Relaxed point defects in InSb (F-43m)

Each is one defect in a periodic cell, named by the atoms that it adds and removes. Nearby atoms may have rearranged, and its site needn't be the most stable one. Unless it was free, the lattice is the bulk crystal's, which may come from another functional.

One interstitial Ni atom (In27NiSb27, charge +4, atomic moments summing to 2.5 μB), loosely relaxed in r2SCAN:
55
Lattice="9.8343 0 -9.8343 0 9.8343 -9.8343 9.8343 9.8343 0" pbc="T T T"
Sb 11.515 11.501 -18.091
Sb 14.799 14.802 -18.135
Sb 18.064 18.053 -18.071
In 13.119 9.89 -16.428
In 9.927 13.149 -16.423
In 16.368 13.261 -16.382
In 13.24 16.422 -16.423
Sb 11.515 8.222 -14.776
Sb 8.245 11.524 -14.787
Sb 18.117 14.801 -14.807
Sb 14.8 18.126 -14.816
Sb 14.699 11.582 -14.689
Sb 11.661 14.703 -14.705
Ni 14.169 14.039 -14.176
In 9.724 9.737 -13.19
In 16.41 16.43 -13.247
In 16.438 9.888 -13.104
In 9.921 16.411 -13.107
In 12.668 12.79 -12.662
Sb 14.704 14.702 -11.664
Sb 11.504 4.942 -11.515
Sb 8.132 8.138 -11.464
Sb 14.767 8.227 -11.512
Sb 4.964 11.493 -11.512
Sb 18.088 11.506 -11.508
Sb 8.254 14.751 -11.507
Sb 11.521 18.086 -11.515
Sb 11.151 11.133 -11.156
In 9.859 6.563 -9.854
In 16.42 13.144 -9.911
In 13.118 16.412 -9.907
In 6.542 9.854 -9.831
In 13.186 9.735 -9.72
In 9.698 13.14 -9.698
Sb 11.505 14.748 -8.252
Sb 8.215 4.923 -8.217
Sb 4.918 8.185 -8.211
Sb 14.772 11.526 -8.241
Sb 11.452 8.144 -8.133
Sb 8.092 11.454 -8.091
In 6.625 0.087 -6.623
In 3.3 3.322 -6.574
In 0.082 6.619 -6.624
In 6.586 6.582 -6.574
In 9.833 9.854 -6.535
Sb 11.497 11.498 -4.956
Sb 4.945 4.928 -4.944
Sb 8.215 8.184 -4.909
In 3.313 0.071 -3.313
In 0.043 3.319 -3.309
In 6.591 3.321 -3.298
In 3.312 6.585 -3.304
In 3.31 3.312 -0.053
In 6.628 6.621 -0.092
In 0.03 0.027 -0.023

One interstitial Ni atom (In27NiSb27, charge +1, atomic moments summing to 0.8 μB), relaxed in r2SCAN:
55
Lattice="9.8343 0 -9.8343 0 9.8343 -9.8343 9.8343 9.8343 0" pbc="T T T"
Sb 14.78 14.692 -18.069
Sb 11.493 11.478 -18.017
Sb 18.017 17.985 -18.017
In 13.193 16.36 -16.455
In 9.873 13.14 -16.4
Sb 14.784 11.432 -14.787
Sb 18.068 14.69 -14.78
Sb 11.471 8.183 -14.743
Sb 8.213 11.482 -14.747
Sb 11.495 14.811 -14.655
Sb 14.706 18.022 -14.705
Ni 13.836 15.655 -13.823
In 16.456 16.353 -13.188
In 9.829 9.821 -13.116
In 13.148 13.021 -13.143
Sb 11.477 4.913 -11.479
Sb 8.177 8.171 -11.481
Sb 14.744 8.184 -11.472
Sb 4.932 11.467 -11.484
Sb 11.471 11.46 -11.471
Sb 18.015 11.481 -11.495
Sb 8.194 14.745 -11.481
Sb 14.657 14.804 -11.486
Sb 11.417 18.091 -11.417
In 6.576 3.306 -9.861
In 9.775 0.053 -9.776
In 3.226 6.624 -9.801
In 9.845 6.557 -9.845
In 6.556 9.829 -9.842
In 13.12 9.822 -9.827
In 9.848 13.132 -9.844
Sb 8.202 4.937 -8.196
Sb 4.928 8.2 -8.188
Sb 11.482 8.171 -8.179
Sb 8.23 11.447 -8.228
Sb 14.751 11.479 -8.211
Sb 11.482 14.745 -8.193
In 6.59 0.008 -6.582
In 3.294 3.281 -6.557
In 0.02 6.544 -6.551
In 6.554 6.554 -6.551
In 3.269 9.811 -6.554
In 9.846 9.827 -6.552
In 6.587 13.077 -6.586
Sb 4.92 4.916 -4.919
Sb 8.188 8.201 -4.927
Sb 11.488 11.465 -4.932
In 0.036 3.256 -3.274
In 6.559 3.282 -3.289
In 3.284 6.549 -3.281
In 6.554 9.814 -3.269
In 3.237 0.019 -3.232
In 9.803 6.624 -3.225
In 3.273 3.258 -0.032
In 6.553 6.545 -0.019

One interstitial Ni atom (In27NiSb27, charge +3, atomic moments summing to 0.9 μB), relaxed in r2SCAN:
55
Lattice="9.8343 0 -9.8343 0 9.8343 -9.8343 9.8343 9.8343 0" pbc="T T T"
Sb 14.77 14.692 -18.057
Sb 11.499 11.505 -17.983
Sb 18.021 18.009 -18.025
Sb 11.472 8.16 -14.753
Sb 14.764 11.421 -14.774
Sb 18.056 14.691 -14.78
Sb 14.781 17.968 -14.781
Sb 8.243 11.508 -14.719
Sb 11.581 14.849 -14.64
In 6.666 6.556 -13.151
In 9.838 9.81 -13.126
In 13.113 12.996 -13.111
Ni 13.129 16.648 -13.078
In 13.12 19.643 -13.112
Sb 14.648 14.827 -11.586
Sb 11.476 4.89 -11.485
Sb 8.204 8.186 -11.463
Sb 14.75 8.16 -11.478
Sb 4.913 11.418 -11.48
Sb 11.457 11.417 -11.459
Sb 17.99 11.494 -11.498
Sb 8.168 14.693 -11.45
Sb 11.435 17.98 -11.451
In 9.852 6.552 -9.856
In 9.775 0.134 -9.751
In 6.555 3.368 -9.833
In 16.386 6.559 -9.837
In 6.562 9.833 -9.833
In 13.128 9.811 -9.84
In 9.834 13.087 -9.836
In 3.239 6.563 -9.74
Sb 8.209 4.948 -8.183
Sb 4.925 8.188 -8.195
Sb 11.462 8.185 -8.211
Sb 8.195 11.443 -8.196
Sb 14.725 11.5 -8.235
Sb 11.449 14.696 -8.178
In 13.158 6.571 -6.662
In 6.628 0.141 -6.606
In 0.004 6.557 -6.556
In 3.264 9.809 -6.555
In 9.832 9.827 -6.562
In 6.556 13.092 -6.56
In 3.271 3.271 -6.529
In 9.874 3.376 -6.517
In 6.534 6.555 -6.546
Sb 4.907 4.897 -4.915
Sb 8.177 8.188 -4.934
Sb 11.48 11.411 -4.915
In 0.028 3.263 -3.284
In 6.525 3.274 -3.278
In 3.276 6.548 -3.279
In 6.549 9.815 -3.267
In 9.724 6.573 -3.236
In 3.277 3.268 -0.032
